Relaxed structures: amorphous Ge22Se50Te28

A learned potential made each cell by melting and quenching, and DFT then relaxed it at 0 K.

A cell of the glass, with its volume free (Ge22Se50Te28), relaxed in r2SCAN+rVV10:
100
Lattice="14.8807 0 0 0 14.8807 0 0 0 14.8807" pbc="T T T"
Te 13.773 4.796 0.294
Ge 10.59 7.57 0.307
Se 4.795 9.473 0.519
Se 4.037 5.709 0.883
Te 1.351 13.739 1.209
Se 12.214 8.865 1.406
Se 5.349 2.158 1.536
Ge 7.204 12.805 1.602
Te 0.607 3.238 1.688
Se 4.849 13.253 1.7
Se 9.779 5.883 1.797
Te 6.226 4.586 1.862
Se 8.616 14.648 2.042
Te 1.487 11.022 2.113
Ge 5.595 9.844 2.732
Se 7.78 10.828 2.834
Ge 7.088 1.361 2.964
Ge 3.878 6.593 3.049
Se 1.851 7.828 2.968
Te 12.594 14.808 3.134
Te 2.112 0.344 3.365
Se 8.43 3.237 3.373
Se 5.985 7.693 3.631
Te 4.073 11.372 4.281
Se 11.945 3.677 4.505
Se 13.66 6.808 4.635
Ge 14.755 14.85 4.626
Se 5.738 0.62 4.748
Te 3.627 4.618 4.719
Te 11.019 1.264 4.917
Ge 1.008 7.481 5.158
Se 9.033 13.343 5.239
Te 7.21 4.286 5.663
Se 0.213 12.874 5.96
Te 3.802 9.458 6.249
Te 12.731 10.057 6.156
Te 7.675 9.729 6.335
Ge 7.174 14.409 6.294
Se 14.464 1.532 6.382
Se 2.163 5.834 6.437
Se 1.255 9.504 6.407
Ge 11.06 4.383 6.586
Se 10.489 6.681 6.665
Ge 12.697 7.532 6.685
Se 9.044 3.202 7.066
Te 9.339 11.816 7.213
Se 3.789 2.055 7.332
Se 5.638 12.846 7.277
Ge 14.301 14.39 7.619
Te 2.954 14.654 7.919
Te 5.666 5.316 8.128
Se 7.94 0.52 8.343
Se 12.142 13.641 8.283
Se 12.138 3.507 8.533
Ge 12.74 11.301 8.466
Se 14.052 7.166 8.592
Se 7.39 8.804 8.682
Se 1.178 3.748 9.061
Ge 13.946 4.868 9.235
Ge 6.435 13.838 9.31
Se 14.859 10.998 9.444
Se 3.89 10.925 9.527
Se 0.861 14.746 9.468
Te 4.974 2.887 9.57
Se 11.086 10.404 9.932
Ge 6.165 10.37 10.02
Te 2.541 6.964 10.509
Te 4.452 0.147 10.631
Te 9.035 4.125 10.747
Te 6.891 5.779 10.695
Se 7.471 12.243 10.714
Ge 1.053 3.852 11.443
Te 14.317 12.459 11.526
Se 13.762 4.812 11.596
Se 9.415 0.224 11.828
Ge 3.641 10.266 11.811
Ge 12.322 10.839 11.942
Se 11.579 1.148 11.983
Se 1.775 8.841 12.058
Se 5.761 9.2 12.073
Ge 8.196 2.214 12.324
Se 2.882 5.151 12.281
Se 13.014 8.61 12.392
Se 1.102 1.716 12.533
Te 5.79 1.421 12.847
Se 3.372 12.262 13.119
Se 11.112 6.068 13.371
Se 10.97 11.807 13.639
Se 7.373 6.541 13.803
Te 8.536 8.833 14.198
Se 7.262 12.307 14.155
Te 12.004 0.889 14.476
Ge 9.223 5.117 14.486
Te 2.418 2.444 14.577
Se 8.874 2.799 14.574
Se 0.406 6.803 14.602
Ge 13.878 8.708 14.604
Se 0.433 10.601 14.624
Te 12.986 13.178 14.556
Ge 5.008 11.736 14.714

A cell of the glass, with its volume free (Ge22Se50Te28), relaxed in r2SCAN+rVV10:
100
Lattice="14.9242 0 0 0 14.9242 0 0 0 14.9242" pbc="T T T"
Te 8.983 10.787 0.03
Te 13.334 3.594 0.123
Se 2.506 10.194 0.122
Ge 12.756 11.995 0.271
Se 8.839 1.313 0.775
Se 11.264 10.329 1.12
Ge 10.447 14.588 1.377
Te 0.719 1.521 1.455
Te 6.949 14.404 1.53
Se 14.269 9.158 1.724
Te 3.483 3.746 1.779
Te 8.77 7.788 2.122
Se 14.205 12.404 2.12
Se 2.734 0.045 2.193
Se 0.396 5.525 2.206
Te 1.49 7.801 2.438
Se 8.949 13.05 2.449
Ge 13.999 14.705 2.601
Te 4.48 6.202 2.737
Te 8.874 5.107 2.849
Te 6.392 8.939 2.921
Se 11.821 0.643 3.028
Se 12.153 7.379 3.741
Ge 13.929 5.79 4.109
Ge 2.132 0.537 4.43
Te 2.467 10.847 4.415
Se 6.16 12.535 4.435
Se 12.581 3.873 4.537
Ge 10.866 5.533 4.467
Se 1.878 2.894 4.77
Se 14.862 14.648 4.831
Se 6.03 2.569 4.944
Ge 6.959 10.36 5.043
Se 4.075 5.979 5.312
Te 9.491 10.501 5.541
Ge 3.989 3.636 5.579
Ge 4.109 12.443 5.642
Se 0.479 6.214 5.905
Se 12.191 12.952 6.102
Se 3.563 14.702 6.132
Se 10.016 2.096 6.245
Se 14.022 9.448 6.22
Se 10.035 6.154 6.631
Ge 1.325 10.159 6.657
Te 5.503 9.433 7.014
Ge 6.202 2.504 7.325
Ge 13.561 11.455 7.388
Se 8.704 11.982 7.511
Ge 9.561 4.023 7.584
Se 13.632 1.206 7.712
Te 13.718 5.43 7.733
Se 4.732 11.708 7.819
Se 6.938 0.353 7.912
Se 4.008 3.189 7.907
Se 2.541 8.559 7.941
Se 0.849 12.124 7.93
Ge 10.867 12.77 8.053
Ge 11.332 1.527 8.183
Se 7.334 4.336 8.316
Te 11.427 7.421 9.302
Se 12.154 11.213 9.28
Se 10.962 3.508 9.441
Te 8.64 8.122 9.38
Se 10.503 14.638 9.476
Se 2.84 14.768 9.727
Te 0.581 5.711 9.752
Ge 14.346 1.118 9.972
Te 0.998 8.413 9.993
Se 1.67 1.825 10.158
Ge 6.671 0.437 10.273
Se 6.242 13.142 10.787
Te 8.607 10.288 10.94
Se 5.129 2.126 10.958
Te 4.282 5.728 10.986
Se 14.232 13.887 10.983
Se 13.543 2.977 11.202
Se 2.439 11.35 11.271
Se 12.115 8.657 11.427
Ge 1.648 13.585 11.399
Te 8.29 5.193 11.648
Se 8.483 1.165 11.688
Ge 6.992 2.964 12.197
Te 3.957 7.968 12.49
Se 2.959 4.329 12.691
Se 8.556 8.983 13.224
Te 0.014 2.193 13.288
Te 12.711 7.004 13.275
Se 0.299 7.465 13.251
Se 13.964 11.185 13.302
Te 6.697 13.689 13.435
Ge 3.159 11.863 13.495
Se 2.283 14.069 13.644
Se 5.455 11.545 14.04
Te 10.871 2.688 14.106
Te 9.459 5.099 14.114
Se 11.63 13.912 14.344
Se 6.26 2.866 14.462
Ge 4.551 4.515 14.464
Te 5.605 6.946 14.497
Ge 0.259 9.517 14.493

A cell of the glass, with its volume free (Ge22Se50Te28), relaxed in r2SCAN+rVV10:
100
Lattice="14.8254 0 0 0 14.8254 0 0 0 14.8254" pbc="T T T"
Se 9.199 10.948 0.073
Se 10.874 14.71 0.161
Ge 14.708 10.682 0.636
Te 4.726 10.989 0.643
Te 1.47 4.898 0.852
Se 5.864 1.259 1.086
Se 12.503 11.482 1.05
Se 1.22 12.545 1.348
Se 0.524 8.539 1.372
Te 3.789 14.675 1.362
Ge 13.006 3.135 1.591
Se 0.322 2.283 2.058
Se 8.879 5.553 2.101
Te 6.794 7.922 2.106
Se 4.382 8.907 2.052
Se 5.253 4.87 2.382
Se 12.763 5.343 2.55
Te 7.407 13.534 2.511
Se 11.285 2.08 2.858
Ge 5.533 2.598 3.039
Te 4.79 12.897 3.274
Te 2.923 5.325 3.388
Se 12.278 9.145 3.492
Ge 14.598 8.711 3.64
Te 8.592 11.547 3.971
Se 7.805 2.485 4.124
Ge 8.515 4.887 4.205
Ge 11.896 3.9 4.273
Se 4.027 1.633 4.513
Ge 6.942 8.238 4.676
Se 0.958 10.495 4.656
Te 14.738 1.257 4.754
Te 0.164 6.388 4.839
Te 4.762 9.571 5.281
Se 6.522 5.824 5.398
Te 12.024 10.927 5.43
Se 10.483 14.721 5.638
Se 10.337 4.945 5.721
Se 9.05 8.596 5.713
Se 13.692 3.329 5.774
Ge 4.07 3.682 5.9
Ge 8.745 13.121 6.056
Se 6.655 14.226 6.265
Ge 7.411 1.628 6.472
Te 2.172 7.172 6.68
Te 14.346 10.136 6.767
Se 3.337 14.47 7.018
Ge 1.349 12.936 7.081
Se 14.565 0.206 7.336
Se 2.046 3.388 7.267
Te 9.818 1.529 7.456
Se 5.795 2.769 7.711
Te 5.185 10.605 7.793
Te 7.324 5.375 7.855
Ge 1.891 1.161 8.005
Se 12.312 7.817 8.062
Te 8.329 8.102 8.115
Se 8.986 12.145 8.217
Te 11.538 12.279 8.286
Te 1.132 6.125 9.006
Te 10.85 6.168 9.339
Te 4.789 8.294 9.34
Se 1.291 12.244 9.516
Te 12.257 9.936 9.582
Se 5.059 13.351 9.822
Te 0.629 8.539 10.16
Se 2.097 1.162 10.38
Te 13.352 2.901 10.483
Se 8.309 3.989 10.591
Ge 2.769 13.711 10.552
Se 8.471 0.093 10.767
Se 4.427 5.034 10.978
Se 12.589 5.241 11.038
Se 11.41 1.401 11.173
Te 3.125 9.132 11.321
Se 8.627 10.676 11.304
Se 7.519 7.551 11.416
Ge 6.309 14.275 11.586
Ge 6.691 5.347 11.683
Ge 7.855 2.048 11.943
Se 11.803 12.322 12.095
Se 5.534 1.633 12.185
Te 11.49 8.173 12.932
Ge 10.425 10.571 12.901
Se 3.194 13.408 12.887
Se 0.386 10.714 13.145
Ge 4.052 5.021 13.349
Ge 7.412 11.081 13.307
Ge 11.082 1.767 13.537
Te 9.066 7.145 13.525
Se 5.622 9.55 13.462
Se 14.337 14.588 13.451
Se 6.641 13.297 13.716
Ge 1.106 12.899 13.801
Se 8.901 2.634 14.004
Se 6.347 4.931 14.019
Se 12.69 3.43 14.093
Se 2.683 6.757 14.13
Ge 12.523 13.213 14.171
Se 2.848 3.186 14.385

A cell of the glass, with its volume free (Ge22Se50Te28), relaxed in r2SCAN+rVV10:
100
Lattice="14.8568 0 0 0 14.8568 0 0 0 14.8568" pbc="T T T"
Te 11.606 12.712 0.025
Ge 4.005 1.118 0.061
Se 4.67 6.855 0.437
Se 2.18 14.576 0.635
Se 8.504 0.012 0.673
Ge 8.771 2.375 0.673
Te 7.672 9.776 0.771
Te 5.003 9.246 1.311
Te 11.186 10.33 1.381
Te 13.76 13.542 1.529
Te 0.55 11.365 1.647
Se 5.366 12.84 1.892
Se 5.109 1.826 2.043
Se 13.715 5.468 2.026
Ge 6.643 14.835 2.15
Se 2.447 5.045 2.623
Te 11.512 4.474 2.849
Se 8.443 3.252 2.897
Te 8.535 7.458 2.981
Se 11.237 0.437 3.213
Te 1.754 7.471 3.212
Se 14.826 2.033 3.309
Te 6.13 6.103 3.446
Ge 0.347 4.399 3.536
Se 14.468 10.057 3.613
Ge 12.563 2.295 3.936
Ge 9.282 1.398 4.15
Te 7.977 9.868 4.173
Se 7.514 14.685 4.361
Se 3.089 10.928 4.753
Se 3.506 14.765 4.836
Ge 0.816 11.215 5.3
Se 4.615 3.414 5.367
Se 11.442 11.928 5.504
Se 0.124 13.507 5.491
Se 12.224 8.052 5.643
Se 14.765 5.131 5.79
Te 1.788 6.916 5.862
Te 5.574 7.211 5.899
Te 10.772 5.968 5.999
Ge 3.891 12.758 6.036
Se 6.187 12.223 6.375
Te 12.479 2.098 6.514
Te 9.768 2.542 6.485
Ge 10.907 9.829 6.54
Ge 4.068 1.449 6.57
Se 8.597 9.386 6.616
Ge 13.384 12.372 6.835
Ge 5.168 4.931 7.124
Se 14.639 10.378 7.284
Se 5.962 0.544 7.659
Se 9.155 13.232 7.714
Se 2.195 1.697 8.002
Se 7.155 4.283 8.273
Se 3.117 12.638 8.264
Ge 5.275 11.617 8.505
Se 3.365 5.47 8.599
Se 10.644 6.058 8.561
Se 4.787 9.287 8.628
Se 12.883 13.628 8.775
Se 11.333 10.042 8.896
Ge 10.886 12.372 9.105
Ge 6.382 2.226 9.236
Te 12.866 5.08 9.323
Se 14.355 7.136 9.278
Ge 2.981 3.331 9.54
Te 6.768 8.18 9.832
Ge 8.193 13.754 9.829
Se 8.126 1.205 10.492
Se 6.348 12.381 10.48
Te 0.507 11.66 10.666
Se 4.797 2.701 10.919
Se 1.06 3.69 10.885
Se 1.578 9.426 11.105
Se 10.016 12.981 11.226
Ge 14.412 8.151 11.443
Se 2.174 0.081 11.482
Te 9.097 5.652 11.516
Te 12.386 9.712 12.114
Te 5.861 8.87 12.281
Te 10.715 2.108 12.43
Te 11.794 5.815 12.438
Ge 1.461 2.046 12.575
Te 12.768 0.298 12.664
Te 3.833 7.088 12.89
Se 14.828 12.35 13.074
Se 0.05 6.549 13.162
Se 5.505 0.111 13.377
Se 3.61 11.681 13.379
Ge 2.047 13.482 13.377
Se 7.446 11.639 13.718
Se 14.368 1.868 13.907
Te 7.738 5.675 13.862
Se 3.094 3.103 13.984
Se 7.09 3.24 14.083
Ge 5.479 12.796 14.35
Ge 12.469 8.838 14.543
Se 10.938 3.042 14.835
Se 11.271 6.797 14.757
Te 0.218 8.473 14.848

A cell of the glass, with its volume free (Ge22Se50Te28), relaxed in r2SCAN+rVV10:
100
Lattice="14.7929 0 0 0 14.7929 0 0 0 14.7929" pbc="T T T"
Se 6.801 4.344 0.528
Te 3.738 6.053 0.459
Te 1.341 7.581 0.593
Ge 0.277 13.344 0.618
Ge 5.047 8.272 0.686
Se 6.464 13.89 0.672
Te 13.099 9.06 0.813
Se 12.952 14.359 0.905
Te 8.717 6.023 0.989
Se 8.514 10.717 0.988
Te 10.393 1.959 1.138
Se 3.58 10.046 1.406
Se 4.291 2.364 1.599
Ge 2.305 1.049 1.78
Se 0.383 2.496 1.901
Se 12.287 11.163 2.077
Ge 7.465 12.426 2.235
Se 11.877 7.369 2.268
Se 6.374 8.132 2.669
Se 0.53 12.877 2.953
Te 9.458 13.952 3.014
Se 9.231 5.322 3.328
Te 11.606 4.048 3.444
Ge 4.943 9.896 3.356
Te 5.524 1.313 3.538
Te 2.166 5.629 3.5
Te 2.819 13.966 3.484
Se 9.535 9.996 4.028
Se 6.119 11.803 4.143
Te 14.518 2.434 4.343
Ge 11.936 10.232 4.26
Te 13.099 7.936 4.504
Te 4.56 5.249 4.901
Se 0.382 4.897 5.132
Se 3.456 9.457 5.163
Se 10.407 2.734 5.31
Te 4.176 2.652 5.565
Se 12.402 12.048 5.725
Te 9.136 13.588 5.682
Se 6.787 7.967 6.017
Ge 8.882 9.273 6.143
Te 7.897 1.125 6.55
Se 10.156 7.375 6.83
Se 14.76 9.344 6.823
Ge 4.932 9.327 7.007
Se 5.678 13.419 7.42
Te 11.374 3.617 7.502
Ge 13.372 11.086 7.677
Te 13.757 2.296 7.765
Ge 8.07 6.852 7.84
Se 2.375 0.487 7.861
Se 7.318 4.644 7.943
Se 8.593 10.794 7.953
Ge 6.236 11.192 8.04
Se 2.659 4.28 8.329
Te 14.484 7.152 8.306
Se 2.581 11.493 8.389
Se 14.556 13.026 8.594
Se 3.818 8.088 8.693
Ge 3.722 13.541 8.781
Te 9.131 1.141 8.988
Se 5.633 2.106 9.23
Se 11.782 10.228 9.229
Ge 3.256 2.186 9.294
Te 12.982 0.059 9.513
Se 7.641 7.61 9.999
Ge 12.835 8.235 9.977
Ge 3.649 10.105 10.05
Ge 7.307 5.251 10.298
Se 5.876 10.874 10.337
Se 11.162 6.606 10.368
Ge 1.686 4.521 10.473
Se 14.095 4.963 10.47
Se 7.957 14.182 10.465
Ge 5.948 0.564 10.989
Se 3.989 13.994 11.104
Se 2.185 2.381 11.398
Se 2.381 6.498 11.583
Te 9.097 3.922 11.678
Se 5.434 5.087 11.73
Te 0.391 12.015 11.752
Te 12.354 12.849 11.855
Se 13.999 8.71 11.982
Se 8.753 11.04 12.011
Se 2.68 10.199 12.114
Ge 0.08 6.535 12.171
Te 13.142 2.184 12.574
Te 10.216 7.17 12.741
Ge 6.869 3.668 13.017
Se 5.92 1.489 13.19
Te 10.686 9.806 13.177
Se 6.183 8.644 13.432
Ge 12.078 14.787 13.533
Ge 7.211 10.777 13.809
Se 9.763 0.335 13.974
Se 5.437 12.37 13.998
Te 11.533 3.801 14.23
Se 0.342 11.279 14.228
Se 14.585 5.782 14.413
Se 1.938 14.751 14.474

A cell of the glass, with its volume free (Ge22Se50Te28), relaxed in r2SCAN+rVV10:
100
Lattice="14.8049 0 0 0 14.8049 0 0 0 14.8049" pbc="T T T"
Se 1.251 14.005 0.12
Ge 13.79 14.596 0.171
Se 2.439 7.494 0.483
Te 5.192 4.348 0.78
Te 8.799 1.028 0.858
Se 0.724 4.286 0.986
Ge 13.361 5.217 1.319
Se 10.083 7.503 1.349
Te 5.312 13.5 1.395
Se 11.741 3.385 1.465
Te 8.1 13.278 1.645
Te 7.619 4.369 2.017
Se 7.196 9.976 2.269
Se 13.08 14.72 2.463
Ge 9.466 9.349 2.735
Se 10.819 11.361 2.654
Se 3.948 4.439 3.043
Te 5.611 0.869 3.112
Se 13.307 6.489 3.349
Se 2.985 9.682 3.275
Se 14.426 10.555 3.27
Se 2.155 13.421 3.294
Se 4.763 6.637 3.362
Ge 10.948 6.723 3.44
Se 1.602 2.175 3.478
Ge 11.264 3.048 3.799
Se 6.965 6.205 3.865
Ge 3.226 0.564 4.111
Se 9.794 1.14 4.064
Ge 14.372 1.105 4.135
Ge 3.231 11.706 4.507
Se 9.988 4.879 4.612
Te 12.366 11.247 4.626
Ge 1.16 9.577 4.785
Se 5.502 12.187 4.796
Se 9.959 8.364 4.856
Se 13.223 2.969 5.103
Se 6.799 2.836 5.486
Se 0.892 7.418 5.688
Se 14.648 14.435 6.031
Ge 8.697 1.5 6.188
Se 1.911 11.163 6.428
Se 3.491 0.442 6.467
Te 12.228 14.131 6.626
Se 8.198 14.043 6.808
Ge 5.002 2.232 6.912
Te 13.511 7.98 6.939
Ge 5.616 11.118 6.895
Se 3.865 4.287 7.005
Se 7.891 10.49 7.156
Se 4.567 9.03 7.307
Te 7.638 6.37 7.572
Te 9.921 2.847 8.048
Te 1.835 3.227 8.236
Te 13.464 5.612 8.331
Ge 6.731 8.721 8.278
Ge 11.792 1.081 8.558
Se 9.928 6.868 8.55
Se 4.811 12.564 8.572
Ge 6.595 14.158 8.633
Se 5.741 1.54 9.039
Te 1.161 5.588 9.524
Se 13.66 2.212 9.57
Se 9.843 10.92 9.844
Te 0.143 9.367 9.872
Te 6.957 5.136 10.475
Se 11.299 14.477 10.471
Se 6.414 9.116 10.586
Se 12.693 8.602 10.745
Se 7.467 13.617 10.737
Ge 9.388 6.051 10.752
Se 0.112 13.559 11.186
Ge 13.363 0.525 11.276
Ge 8.581 9.661 11.385
Te 7.807 1.274 11.511
Te 11.824 10.891 11.514
Te 10.842 4.117 11.64
Se 3.304 8.277 11.631
Te 3.853 2.665 11.991
Te 4.083 13.98 12.13
Se 9.754 7.792 12.315
Te 14.283 5.822 12.438
Te 1.216 10.081 12.389
Se 1.329 2.203 12.515
Se 3.397 5.187 12.453
Ge 1.636 14.622 12.664
Se 7.118 4.028 12.916
Te 9.821 0.506 13.174
Se 13.413 1.671 13.419
Se 8.358 10.973 13.421
Ge 4.122 8.334 13.805
Ge 1.539 5.707 13.99
Se 6.364 7.486 14.023
Te 9.365 4.507 14.06
Te 13.819 10.569 14.101
Te 4.813 0.879 14.195
Te 12.084 12.802 14.252
Se 12.827 6.709 14.356
Se 4.581 10.561 14.594
Ge 6.811 9.707 14.701
